Relaxed structures from a DFT study of a Ge dangling bond (backed by three O) near the interface of GeO2 on Ge(001)

They can include metastable forms and reference structures, such as a clean host or a free molecule. Learned potentials proposed many of the starting structures, and made any amorphous part.

A reaction's end (Ge124H6O63), relaxed in r2SCAN:
193
Lattice="11.3532 0 0 0 11.3532 0 0.4811 -0.3806 28.5721" pbc="T T T"
O 5.01 4.827 0.111
H 4.358 9.278 0.063
O 5.79 0.567 0.585
O 3.164 2.823 0.824
O 8.579 8.225 0.79
H 11.149 5.422 1.021
Ge 7.214 1.364 1.313
Ge 2.034 7.433 1.284
Ge 9.763 9.47 1.312
Ge 1.972 1.646 1.444
Ge 4.283 4.025 1.515
Ge 10.184 4.354 1.533
Ge 3.867 9.165 1.488
Ge 7.454 7.108 1.661
Ge 2.946 5.631 2.748
Ge 0.197 8.393 2.656
Ge 3.057 11.175 2.707
Ge 8.605 11.185 2.651
Ge 0.183 2.746 2.759
Ge 5.919 2.785 2.832
Ge 5.737 8.351 2.861
Ge 8.746 5.592 3.028
Ge 10.073 1.258 4.091
Ge 4.494 1.252 4.16
Ge 1.555 4.194 4.196
Ge 1.526 9.875 4.15
Ge 7.191 9.856 4.174
Ge 7.263 4.164 4.319
Ge 4.399 6.903 4.279
Ge 10.221 7.043 4.268
Ge 3.025 2.721 5.536
Ge 8.712 2.685 5.604
Ge 2.964 8.418 5.583
Ge 8.681 8.454 5.572
Ge 0.116 11.251 5.592
Ge 5.816 5.54 5.715
Ge 0.205 5.58 5.688
Ge 5.857 11.252 5.662
Ge 1.573 1.329 6.97
Ge 10.106 4.133 7.034
Ge 7.275 7.023 7.013
Ge 4.404 9.817 7.02
Ge 10.071 9.842 7.048
Ge 7.29 1.305 7.063
Ge 4.399 4.097 7.071
Ge 1.611 7.001 7.078
Ge 2.981 -0.096 8.399
Ge 0.186 2.728 8.443
Ge 8.673 5.578 8.413
Ge 5.844 8.414 8.445
Ge 8.682 -0.104 8.498
Ge 5.851 2.708 8.468
Ge 3.014 5.56 8.487
Ge 0.148 8.407 8.453
Ge 7.267 4.174 9.843
Ge 1.592 9.832 9.836
Ge 4.396 1.294 9.851
Ge 10.13 1.317 9.886
Ge 1.581 4.137 9.898
Ge 4.454 6.985 9.885
Ge 10.076 6.975 9.865
Ge 7.242 9.827 9.899
Ge 8.707 2.787 11.249
Ge 0.201 -0.129 11.279
Ge 5.777 -0.118 11.288
Ge 3.02 2.715 11.307
Ge 5.854 5.548 11.3
Ge 11.495 5.563 11.285
Ge 3.022 8.435 11.263
Ge 8.665 8.39 11.301
Ge 7.204 1.394 12.577
Ge 1.589 7.006 12.64
Ge 1.629 1.254 12.723
Ge 4.426 4.151 12.74
Ge 10.105 4.158 12.748
Ge 7.239 6.969 12.73
Ge 10.133 9.808 12.684
Ge 4.385 9.831 12.774
Ge 8.628 -0.037 13.886
Ge 5.855 2.722 14.15
Ge 11.571 2.682 14.087
Ge 2.968 5.601 14.087
Ge 11.586 8.384 14.13
Ge 8.683 5.601 14.166
Ge 5.785 8.365 14.152
Ge 2.995 -0.119 14.28
Ge 7.321 9.858 15.314
Ge 10.065 1.242 15.373
Ge 1.631 4.114 15.493
Ge 7.264 4.166 15.572
Ge 4.274 7.016 15.623
Ge 10.186 6.96 15.57
Ge 4.526 1.262 15.658
Ge 1.559 9.771 15.733
Ge 9.171 8.941 16.577
Ge 10.891 10.763 16.729
Ge 8.951 2.877 16.785
Ge 3.338 3.034 16.921
Ge 11.36 5.259 16.896
Ge 5.641 5.457 16.888
Ge 6.035 11.124 16.901
O 10.111 4.082 17.323
Ge 2.957 8.396 17.289
O 4.494 4.251 17.532
H 6.921 0.617 17.813
H 0.595 5.628 18.237
O 6.383 6.441 18.179
O 8.409 8.824 18.189
O 8.466 2.151 18.334
O 10.8 0.157 18.354
O 2.519 2.468 18.389
Ge 4.712 9.72 18.39
O 2.105 7.427 18.589
O 3.963 11.085 19.243
O 10.687 7.491 19.344
O 6.744 3.904 19.557
O 5.517 8.746 19.649
Ge 9.204 8.392 19.681
O 1.113 9.739 19.68
Ge 8.251 3.019 19.826
Ge 6.362 7.218 19.752
Ge 0.968 8 19.807
Ge 11.079 10.788 19.911
Ge 2.611 2.959 20.063
O 9.636 4.01 20.181
O 3.85 4.163 20.296
O 1.127 3.765 20.467
O 7.965 7.455 20.458
O 9.724 9.841 20.527
Ge 5.511 4.406 20.718
Ge 3.976 0.226 20.906
O 5.641 6.134 20.938
O 11.502 0.73 20.964
O 2.865 1.555 21.067
O 8.046 1.91 21.16
O 5.604 0.698 21.333
Ge 10.963 3.896 21.311
O 1.259 7.588 21.481
O 3.508 10.22 21.885
Ge 6.577 1.913 22.114
O 10.893 5.43 22.095
O 5.888 3.526 22.185
O 10.694 2.748 22.592
O 5.697 8.414 22.583
Ge 11.236 1.092 22.652
Ge 0.435 6.733 22.784
O 10.05 -0.011 23.243
Ge 4.428 9.497 23.174
O 3.407 2.826 23.602
O 10.46 7.568 23.616
O 1.284 0.97 23.693
O 6.989 1.524 23.747
O 7.717 6.428 23.71
Ge 6.127 7.181 23.781
O 1.714 6.252 23.883
H 3.926 3.537 23.998
O 4.684 6.145 23.966
O 3.231 8.628 24.104
O 5.026 10.828 24.142
Ge 3.194 6.939 24.549
Ge 6.563 0.097 24.649
Ge 2.105 2.227 24.592
Ge 9.253 6.733 24.61
O 7.926 10.351 24.629
Ge 9.526 -0.279 24.897
O 1 3.544 24.884
O 10.054 5.253 25.103
O 6.038 8.241 25.188
O 10.486 9.784 25.554
H 9.506 0.974 25.746
O 2.81 1.513 26.023
Ge 11.247 4.312 25.978
O 8.749 7.635 26.039
O 6.416 0.676 26.295
O 3.092 6.71 26.282
Ge 7.106 8.017 26.54
O 1.708 10.181 26.479
O 10.386 3.008 26.789
O 0.455 7.726 26.904
Ge 11.529 9.445 26.886
Ge 2.66 0.147 27.083
O 0.866 5.104 27.21
O 6.401 6.609 27.288
Ge 1.74 6.631 27.424
O 6.922 9.459 27.514
O 4.199 10.763 27.474
Ge 5.94 10.934 27.56
O 8.124 4.351 27.652
Ge 9.362 3.224 28.21
Ge 6.955 5.409 28.443
O 10.81 9.916 28.416
O 1.78 0.648 28.51
O 8.607 1.65 28.514

A reaction's end (Ge124H6O63), relaxed in r2SCAN:
193
Lattice="11.3532 0 0 0 11.3532 0 0.4811 -0.3806 28.5721" pbc="T T T"
H 4.368 9.213 0.042
O 5.008 4.854 0.099
O 5.785 0.543 0.633
O 3.169 2.836 0.81
O 8.579 8.219 0.791
H 11.133 5.423 0.977
Ge 2.012 7.418 1.28
Ge 9.772 9.454 1.321
Ge 7.199 1.335 1.36
Ge 1.975 1.645 1.4
Ge 4.289 4.034 1.502
Ge 3.859 9.142 1.462
Ge 10.209 4.356 1.554
Ge 7.447 7.113 1.659
Ge 2.943 5.625 2.744
Ge 0.191 8.378 2.67
Ge 3.05 11.163 2.668
Ge 8.615 11.165 2.665
Ge 0.199 2.722 2.758
Ge 5.909 2.787 2.839
Ge 5.725 8.348 2.858
Ge 8.731 5.589 3.026
Ge 4.475 1.242 4.146
Ge 10.071 1.251 4.095
Ge 1.528 9.872 4.139
Ge 1.556 4.188 4.194
Ge 7.182 9.846 4.177
Ge 7.258 4.157 4.324
Ge 4.393 6.898 4.278
Ge 10.216 7.029 4.274
Ge 3.018 2.709 5.534
Ge 8.71 2.679 5.607
Ge 2.961 8.416 5.58
Ge 8.672 8.442 5.574
Ge 0.119 11.243 5.589
Ge 5.811 5.537 5.715
Ge 0.2 5.567 5.69
Ge 5.845 11.248 5.655
Ge 1.568 1.321 6.972
Ge 10.103 4.125 7.039
Ge 7.269 7.016 7.018
Ge 4.399 9.813 7.02
Ge 10.068 9.834 7.042
Ge 7.281 1.298 7.058
Ge 4.395 4.089 7.066
Ge 1.606 6.996 7.074
Ge 2.977 -0.101 8.4
Ge 0.182 2.72 8.446
Ge 8.669 5.571 8.416
Ge 5.84 8.411 8.446
Ge 8.677 -0.112 8.493
Ge 5.846 2.702 8.467
Ge 3.009 5.554 8.482
Ge 0.144 8.401 8.45
Ge 7.262 4.167 9.843
Ge 1.587 9.826 9.835
Ge 4.391 1.29 9.852
Ge 10.125 1.309 9.884
Ge 1.578 4.132 9.896
Ge 4.449 6.979 9.883
Ge 10.072 6.971 9.865
Ge 7.239 9.822 9.899
Ge 8.702 2.779 11.247
Ge 0.196 -0.135 11.279
Ge 5.774 -0.122 11.286
Ge 3.017 2.712 11.309
Ge 5.85 5.543 11.298
Ge 11.492 5.558 11.283
Ge 3.018 8.429 11.26
Ge 8.662 8.386 11.303
Ge 7.2 1.388 12.576
Ge 1.587 7.001 12.637
Ge 1.623 1.25 12.722
Ge 4.424 4.149 12.742
Ge 10.101 4.151 12.744
Ge 7.235 6.963 12.731
Ge 10.129 9.804 12.687
Ge 4.382 9.826 12.77
Ge 8.623 -0.041 13.889
Ge 5.856 2.72 14.149
Ge 11.564 2.677 14.088
Ge 2.964 5.599 14.087
Ge 11.587 8.379 14.128
Ge 8.68 5.592 14.164
Ge 5.781 8.361 14.151
Ge 2.992 -0.123 14.275
Ge 7.315 9.853 15.316
Ge 10.058 1.238 15.377
Ge 1.628 4.111 15.49
Ge 7.267 4.158 15.579
Ge 4.271 7.016 15.622
Ge 10.184 6.952 15.562
Ge 4.525 1.259 15.651
Ge 1.561 9.768 15.73
Ge 9.168 8.93 16.57
Ge 10.886 10.751 16.719
Ge 8.951 2.87 16.807
Ge 6.035 -0.223 16.901
Ge 3.337 3.027 16.913
Ge 11.361 5.258 16.895
Ge 5.64 5.454 16.883
O 10.115 4.08 17.326
Ge 2.966 8.408 17.291
O 4.492 4.247 17.52
H 6.929 0.633 17.795
H 0.6 5.64 18.231
O 6.375 6.448 18.166
O 8.414 8.803 18.182
O 10.782 0.144 18.337
O 8.47 2.156 18.36
O 2.525 2.452 18.378
Ge 4.719 9.733 18.402
O 2.107 7.448 18.589
O 3.967 11.082 19.269
O 10.7 7.491 19.358
O 6.747 3.92 19.559
O 5.537 8.755 19.645
Ge 6.364 7.218 19.744
Ge 9.207 8.383 19.681
O 1.103 9.761 19.695
Ge 0.976 8.022 19.812
Ge 8.251 3.035 19.85
Ge 11.054 10.801 19.91
Ge 2.608 2.955 20.05
O 9.636 4.032 20.188
O 3.848 4.159 20.274
O 1.124 3.777 20.425
O 7.97 7.436 20.449
O 9.706 9.839 20.52
Ge 5.503 4.415 20.712
Ge 3.986 0.241 20.929
O 11.429 0.767 20.942
O 5.619 6.146 20.922
O 2.853 1.557 21.061
O 8.047 1.948 21.2
O 5.609 0.749 21.327
Ge 10.976 3.902 21.301
O 1.295 7.604 21.481
O 3.541 10.242 21.927
Ge 6.571 1.949 22.149
O 10.929 5.441 22.091
O 5.881 3.564 22.191
O 10.728 2.776 22.597
O 5.712 8.419 22.583
Ge 11.18 1.082 22.652
Ge 0.475 6.74 22.775
Ge 4.477 9.527 23.211
O 10.013 0.044 23.328
O 1.325 0.943 23.574
O 3.415 2.852 23.602
O 10.518 7.569 23.64
O 7.751 6.456 23.709
O 6.931 1.614 23.8
Ge 6.157 7.206 23.79
O 1.745 6.248 23.887
O 4.725 6.162 24.012
H 4 3.445 24.088
O 3.279 8.642 24.141
O 5.1 10.847 24.165
Ge 2.129 2.141 24.532
Ge 9.278 6.772 24.604
Ge 3.222 6.949 24.563
Ge 6.624 0.156 24.715
O 8.025 10.514 24.828
O 0.962 3.415 24.882
Ge 9.63 0.078 25.131
O 10.019 5.228 25.09
O 6.103 8.29 25.177
O 10.51 9.896 25.578
Ge 11.278 4.339 25.879
O 2.819 1.403 25.954
O 8.799 7.643 26.056
H 10.088 2.116 26.206
O 6.317 0.755 26.349
O 3.066 6.674 26.291
Ge 7.158 8.072 26.535
O 1.783 10.032 26.599
O 10.315 2.968 26.743
O 11.75 7.679 26.88
Ge 11.51 9.422 26.87
Ge 2.658 0.091 27.081
O 0.824 5.056 27.186
O 6.443 6.638 27.253
Ge 1.698 6.619 27.412
O 6.918 9.478 27.548
O 4.192 10.773 27.582
Ge 5.934 10.958 27.585
O 8.123 4.35 27.655
Ge 9.297 3.223 28.295
Ge 6.946 5.443 28.426
O 1.755 0.723 28.451
O 8.576 1.644 28.543
O 10.866 9.879 28.451

A reaction's end (Ge124H6O63), relaxed in HSE06:
193
Lattice="11.3532 0 0 0 11.3532 0 0.4811 -0.3806 28.5721" pbc="T T T"
O 5.008 4.846 0.147
H 4.333 9.303 0.08
O 5.807 0.552 0.577
O 8.58 8.24 0.823
O 3.159 2.831 0.861
H 11.164 5.429 1.038
Ge 7.206 1.356 1.327
Ge 2.03 7.43 1.298
Ge 9.766 9.477 1.335
Ge 1.97 1.652 1.461
Ge 4.279 4.031 1.535
Ge 10.191 4.364 1.543
Ge 3.858 9.169 1.51
Ge 7.454 7.115 1.669
Ge 0.194 8.391 2.67
Ge 3.046 11.178 2.727
Ge 8.602 11.189 2.669
Ge 0.179 2.749 2.771
Ge 5.912 2.779 2.842
Ge 2.941 5.636 2.764
Ge 5.734 8.352 2.872
Ge 8.742 5.593 3.036
Ge 10.07 1.261 4.101
Ge 4.487 1.252 4.173
Ge 1.55 4.196 4.207
Ge 1.519 9.873 4.162
Ge 7.185 9.857 4.186
Ge 7.259 4.163 4.324
Ge 4.394 6.906 4.29
Ge 10.216 7.043 4.279
Ge 3.021 2.724 5.543
Ge 8.709 2.687 5.61
Ge 2.959 8.421 5.59
Ge 8.677 8.455 5.578
Ge 0.109 11.252 5.601
Ge 5.813 5.54 5.719
Ge 0.201 5.581 5.697
Ge 5.853 11.253 5.672
Ge 1.569 1.331 6.974
Ge 10.101 4.135 7.04
Ge 7.271 7.023 7.015
Ge 4.399 9.818 7.026
Ge 7.287 1.308 7.067
Ge 4.395 4.098 7.075
Ge 1.607 7.003 7.083
Ge 10.065 9.843 7.054
Ge 2.976 -0.093 8.401
Ge 0.181 2.729 8.445
Ge 8.669 5.58 8.415
Ge 5.841 8.414 8.445
Ge 8.677 -0.102 8.502
Ge 5.847 2.71 8.471
Ge 3.01 5.561 8.489
Ge 0.143 8.409 8.455
Ge 7.263 4.177 9.842
Ge 1.587 9.834 9.835
Ge 4.391 1.296 9.851
Ge 10.127 1.319 9.886
Ge 1.577 4.137 9.897
Ge 4.45 6.986 9.883
Ge 10.072 6.978 9.866
Ge 7.237 9.827 9.899
Ge 8.704 2.789 11.245
Ge 0.196 -0.127 11.277
Ge 5.773 -0.118 11.284
Ge 3.016 2.717 11.306
Ge 5.848 5.549 11.296
Ge 11.492 5.565 11.281
Ge 3.019 8.437 11.257
Ge 8.662 8.393 11.301
Ge 7.2 1.395 12.568
Ge 1.588 7.008 12.632
Ge 1.625 1.253 12.717
Ge 4.421 4.153 12.736
Ge 10.102 4.159 12.742
Ge 7.234 6.971 12.724
Ge 10.129 9.81 12.683
Ge 4.38 9.832 12.768
Ge 8.624 -0.032 13.882
Ge 5.85 2.72 14.136
Ge 11.568 2.683 14.078
Ge 2.963 5.605 14.081
Ge 5.78 8.367 14.144
Ge 11.587 8.386 14.117
Ge 8.678 5.602 14.152
Ge 2.989 -0.12 14.271
Ge 7.313 9.863 15.305
Ge 10.06 1.25 15.367
Ge 1.625 4.117 15.484
Ge 10.182 6.965 15.547
Ge 4.519 1.263 15.642
Ge 7.258 4.165 15.553
Ge 4.272 7.021 15.614
Ge 1.555 9.771 15.721
Ge 9.173 8.947 16.553
Ge 10.891 10.768 16.716
Ge 8.943 2.885 16.776
Ge 6.025 -0.224 16.893
Ge 3.335 3.032 16.903
Ge 11.349 5.265 16.877
Ge 5.64 5.453 16.868
O 10.091 4.102 17.294
Ge 2.951 8.397 17.276
O 4.496 4.244 17.492
H 6.913 0.627 17.8
H 0.59 5.639 18.214
O 6.392 6.415 18.161
O 8.428 8.813 18.164
O 10.819 0.137 18.347
O 8.459 2.163 18.322
O 2.539 2.46 18.375
Ge 4.706 9.72 18.381
O 2.098 7.425 18.564
O 10.687 7.484 19.333
O 3.975 11.067 19.262
O 6.756 3.904 19.563
O 5.524 8.723 19.601
Ge 6.368 7.204 19.72
Ge 9.207 8.384 19.657
O 1.109 9.712 19.669
Ge 8.254 3.016 19.819
Ge 0.966 7.981 19.789
Ge 11.091 10.771 19.901
Ge 2.622 2.95 20.044
O 9.647 3.985 20.179
O 3.862 4.147 20.27
O 1.13 3.735 20.445
O 7.965 7.451 20.423
O 9.729 9.83 20.496
Ge 5.514 4.405 20.704
Ge 3.99 0.223 20.915
O 5.64 6.13 20.903
O 11.541 0.681 20.973
O 2.895 1.562 21.054
O 8.038 1.913 21.149
O 5.608 0.705 21.344
Ge 10.976 3.873 21.297
O 1.24 7.564 21.46
O 3.529 10.23 21.907
Ge 6.58 1.922 22.111
O 10.926 5.392 22.102
O 5.89 3.528 22.166
Ge 11.278 1.071 22.649
O 10.713 2.712 22.561
O 5.688 8.399 22.59
Ge 0.434 6.719 22.773
Ge 4.441 9.496 23.189
O 10.12 -0.041 23.264
O 3.415 2.875 23.645
O 10.451 7.532 23.604
O 1.327 0.997 23.684
O 6.981 1.542 23.745
O 7.707 6.414 23.706
Ge 6.121 7.166 23.777
O 1.72 6.272 23.869
H 3.929 3.582 24.046
O 4.676 6.144 23.974
O 3.253 8.627 24.121
O 5.062 10.816 24.145
Ge 2.114 2.249 24.609
Ge 9.241 6.713 24.6
Ge 3.193 6.94 24.553
O 7.945 10.387 24.617
Ge 6.58 0.116 24.651
Ge 9.55 -0.28 24.901
O 0.983 3.535 24.909
O 10.043 5.247 25.118
O 6.044 8.219 25.179
O 10.461 9.783 25.614
H 9.539 0.99 25.728
O 2.805 1.531 26.039
Ge 11.233 4.31 25.992
O 8.731 7.618 26.018
O 6.425 0.67 26.299
O 3.075 6.697 26.28
Ge 7.099 8.005 26.533
O 1.687 10.227 26.482
O 10.374 3.018 26.81
Ge 11.538 9.463 26.917
O 0.485 7.755 26.951
Ge 2.664 0.165 27.093
O 0.844 5.121 27.213
O 6.409 6.605 27.296
Ge 1.742 6.626 27.436
O 6.898 9.449 27.492
O 4.202 10.779 27.465
Ge 5.94 10.931 27.556
O 8.111 4.337 27.693
Ge 9.358 3.223 28.232
O 1.799 0.657 28.524
Ge 6.95 5.413 28.455
O 10.839 9.92 28.455
O 8.624 1.654 28.561

A reaction's end (Ge124H6O63), relaxed in HSE06:
193
Lattice="11.3532 0 0 0 11.3532 0 0.4811 -0.3806 28.5721" pbc="T T T"
O 8.112 2.028 0.015
O 5.008 4.87 0.135
H 4.349 9.237 0.059
O 5.804 0.525 0.625
O 3.165 2.841 0.848
O 8.582 8.233 0.825
H 11.147 5.428 0.988
Ge 2.009 7.414 1.294
Ge 9.776 9.461 1.344
Ge 7.194 1.325 1.373
Ge 1.973 1.649 1.418
Ge 4.286 4.038 1.521
Ge 3.851 9.146 1.484
Ge 10.215 4.365 1.565
Ge 7.449 7.12 1.667
Ge 0.189 8.376 2.684
Ge 3.042 11.165 2.688
Ge 8.613 11.167 2.683
Ge 0.196 2.724 2.769
Ge 5.903 2.78 2.848
Ge 2.94 5.629 2.759
Ge 5.723 8.348 2.87
Ge 8.729 5.591 3.034
Ge 10.069 1.254 4.105
Ge 4.47 1.241 4.159
Ge 1.552 4.19 4.204
Ge 7.179 9.846 4.189
Ge 1.523 9.87 4.152
Ge 7.256 4.154 4.328
Ge 4.39 6.901 4.289
Ge 10.213 7.029 4.285
Ge 3.014 2.711 5.54
Ge 8.708 2.68 5.613
Ge 2.958 8.418 5.587
Ge 8.669 8.443 5.58
Ge 0.113 11.243 5.598
Ge 5.809 5.536 5.719
Ge 0.197 5.567 5.698
Ge 5.842 11.248 5.664
Ge 1.565 1.323 6.976
Ge 10.099 4.126 7.045
Ge 7.266 7.015 7.019
Ge 4.396 9.814 7.026
Ge 10.063 9.835 7.048
Ge 7.279 1.3 7.063
Ge 4.391 4.089 7.07
Ge 1.604 6.998 7.078
Ge 2.973 -0.099 8.402
Ge 0.179 2.72 8.447
Ge 8.666 5.574 8.418
Ge 5.838 8.41 8.446
Ge 8.673 -0.111 8.496
Ge 5.843 2.703 8.469
Ge 3.006 5.554 8.484
Ge 11.493 8.402 8.452
Ge 7.258 4.169 9.842
Ge 1.583 9.828 9.833
Ge 4.387 1.291 9.852
Ge 10.121 1.31 9.884
Ge 1.575 4.132 9.895
Ge 4.446 6.979 9.88
Ge 10.068 6.973 9.866
Ge 7.235 9.822 9.899
Ge 8.7 2.781 11.243
Ge 0.191 -0.134 11.276
Ge 5.77 -0.123 11.283
Ge 3.013 2.714 11.307
Ge 5.844 5.545 11.294
Ge 11.489 5.559 11.279
Ge 3.016 8.43 11.254
Ge 8.659 8.389 11.303
Ge 7.197 1.389 12.567
Ge 1.585 7.003 12.629
Ge 1.619 1.25 12.716
Ge 4.419 4.151 12.737
Ge 10.098 4.152 12.738
Ge 7.23 6.965 12.724
Ge 10.126 9.807 12.686
Ge 4.377 9.827 12.764
Ge 8.619 -0.035 13.884
Ge 5.852 2.718 14.135
Ge 11.561 2.679 14.079
Ge 2.96 5.603 14.081
Ge 5.776 8.364 14.142
Ge 11.588 8.382 14.116
Ge 8.675 5.593 14.15
Ge 2.986 -0.124 14.265
Ge 7.308 9.858 15.306
Ge 10.053 1.247 15.371
Ge 1.622 4.112 15.482
Ge 10.182 6.957 15.539
Ge 4.518 1.26 15.634
Ge 7.261 4.157 15.559
Ge 4.268 7.021 15.613
Ge 1.556 9.769 15.718
Ge 9.171 8.935 16.547
Ge 10.886 10.758 16.707
Ge 8.943 2.879 16.797
Ge 6.025 -0.219 16.892
Ge 3.334 3.025 16.896
Ge 11.35 5.263 16.875
Ge 5.638 5.452 16.862
O 10.095 4.1 17.295
Ge 2.96 8.41 17.278
O 4.495 4.24 17.478
H 6.921 0.642 17.782
O 6.383 6.423 18.148
H 0.594 5.652 18.207
O 8.434 8.791 18.157
O 10.8 0.127 18.332
O 8.46 2.17 18.347
O 2.545 2.445 18.364
Ge 4.712 9.734 18.393
O 2.099 7.447 18.564
O 10.698 7.484 19.349
O 3.978 11.066 19.286
O 6.762 3.924 19.568
O 5.543 8.734 19.596
Ge 6.369 7.205 19.713
Ge 9.21 8.376 19.657
O 1.097 9.735 19.681
Ge 8.255 3.033 19.843
Ge 0.973 8.004 19.794
Ge 11.066 10.784 19.901
Ge 2.622 2.949 20.032
O 9.652 4.005 20.183
O 3.864 4.146 20.245
O 1.132 3.751 20.406
O 7.969 7.434 20.415
O 9.71 9.829 20.488
Ge 5.507 4.416 20.701
Ge 4.001 0.238 20.936
O 5.619 6.143 20.889
O 11.469 0.718 20.953
O 2.889 1.567 21.05
O 8.04 1.952 21.19
O 5.615 0.751 21.338
Ge 10.993 3.88 21.288
O 1.277 7.582 21.46
O 3.562 10.253 21.946
Ge 6.575 1.955 22.145
O 10.962 5.405 22.094
O 5.88 3.562 22.172
O 10.751 2.744 22.567
O 5.704 8.408 22.592
Ge 11.223 1.063 22.652
Ge 0.474 6.728 22.763
Ge 4.489 9.526 23.225
O 10.079 0.022 23.349
O 1.368 0.971 23.57
O 10.506 7.534 23.624
O 3.415 2.913 23.656
O 7.74 6.443 23.705
O 6.921 1.628 23.796
Ge 6.15 7.192 23.785
O 1.749 6.269 23.873
O 4.717 6.162 24.015
H 4.005 3.483 24.156
O 3.299 8.639 24.155
O 5.131 10.834 24.17
Ge 2.136 2.163 24.554
Ge 9.265 6.754 24.593
Ge 3.219 6.95 24.565
Ge 6.637 0.173 24.715
O 8.039 10.545 24.81
O 0.936 3.397 24.912
Ge 9.647 0.08 25.135
O 10.014 5.226 25.103
O 6.105 8.266 25.171
O 10.486 9.895 25.637
Ge 11.264 4.338 25.895
O 2.814 1.423 25.975
O 8.781 7.626 26.036
H 10.084 2.131 26.228
O 3.048 6.665 26.286
O 6.328 0.747 26.352
Ge 7.151 8.059 26.528
O 1.769 10.075 26.596
O 10.3 2.977 26.762
O 11.776 7.705 26.928
Ge 11.518 9.439 26.901
Ge 2.664 0.109 27.093
O 0.807 5.071 27.187
O 6.45 6.634 27.263
Ge 1.701 6.616 27.423
O 6.898 9.468 27.523
O 4.197 10.784 27.574
Ge 5.936 10.953 27.581
O 8.111 4.338 27.695
Ge 9.295 3.222 28.318
Ge 6.943 5.446 28.438
O 1.774 0.728 28.468
O 10.897 9.882 28.49
